Relaxed crystal structures

Ag3WAsSe3 (R3m), relaxed in r2SCAN+rVV10:
{"group": "R3m", "cell": {"a": 8.541, "c": 10.584}, "sites": [["W", "3a", 0, 0, 0], ["As", "3a", 0, 0, 0.2288], ["Ag", "9b", 0.8356, 0.1644, 0.1666], ["Se", "9b", 0.8439, 0.1561, 0.9217]]}

NbAg3Po4 (P-43m), relaxed in r2SCAN+rVV10:
{"group": "P-43m", "cell": {"a": 6.445}, "sites": [["Nb", "1a", 0, 0, 0], ["Ag", "3d", 0.5, 0, 0], ["Po", "4e", 0.2521, 0.2521, 0.2521]]}

CsAgHfTeS2 (P21/m), relaxed in r2SCAN:
{"group": "P2_1/m", "cell": {"a": 8.947, "b": 3.913, "c": 10.568, "beta": 113.74}, "sites": [["Cs", "2e", 0.2737, 0.25, 0.2608], ["Ag", "2e", 0.4319, 0.25, 0.895], ["Hf", "2e", 0.8267, 0.25, 0.3547], ["S", "2e", 0.3589, 0.25, 0.6373], ["Te", "2e", 0.7777, 0.25, 0.0688], ["S", "2e", 0.9673, 0.25, 0.6182]]}

RbAgHfTe2S (P21/m), relaxed in r2SCAN+rVV10:
{"group": "P2_1/m", "cell": {"a": 8.815, "b": 4.048, "c": 10.373, "beta": 112.09}, "sites": [["Rb", "2e", 0.232, 0.25, 0.2311], ["Ag", "2e", 0.4282, 0.25, 0.8958], ["Hf", "2e", 0.831, 0.25, 0.3558], ["Te", "2e", 0.3969, 0.25, 0.6218], ["Te", "2e", 0.7761, 0.25, 0.0664], ["S", "2e", 0.9769, 0.25, 0.6225]]}

KAgHfTe2S (Pnma), relaxed in r2SCAN:
{"group": "Pnma", "cell": {"a": 15.281, "b": 4.063, "c": 10.831}, "sites": [["K", "4c", 0.7523, 0.25, 0.0565], ["Ag", "4c", 0.0137, 0.25, 0.9081], ["Hf", "4c", 0.99, 0.25, 0.3454], ["Te", "4c", 0.1393, 0.25, 0.7257], ["Te", "4c", 0.1094, 0.25, 0.144], ["S", "4c", 0.9245, 0.25, 0.5668]]}

KAgZrTe2S (P21/m), relaxed in r2SCAN+rVV10:
{"group": "P2_1/m", "cell": {"a": 8.554, "b": 4.067, "c": 10.176, "beta": 110.57}, "sites": [["K", "2e", 0.2332, 0.25, 0.2345], ["Ag", "2e", 0.4225, 0.25, 0.8978], ["Zr", "2e", 0.8294, 0.25, 0.352], ["Te", "2e", 0.4086, 0.25, 0.6245], ["Te", "2e", 0.7821, 0.25, 0.0573], ["S", "2e", 0.9704, 0.25, 0.6254]]}
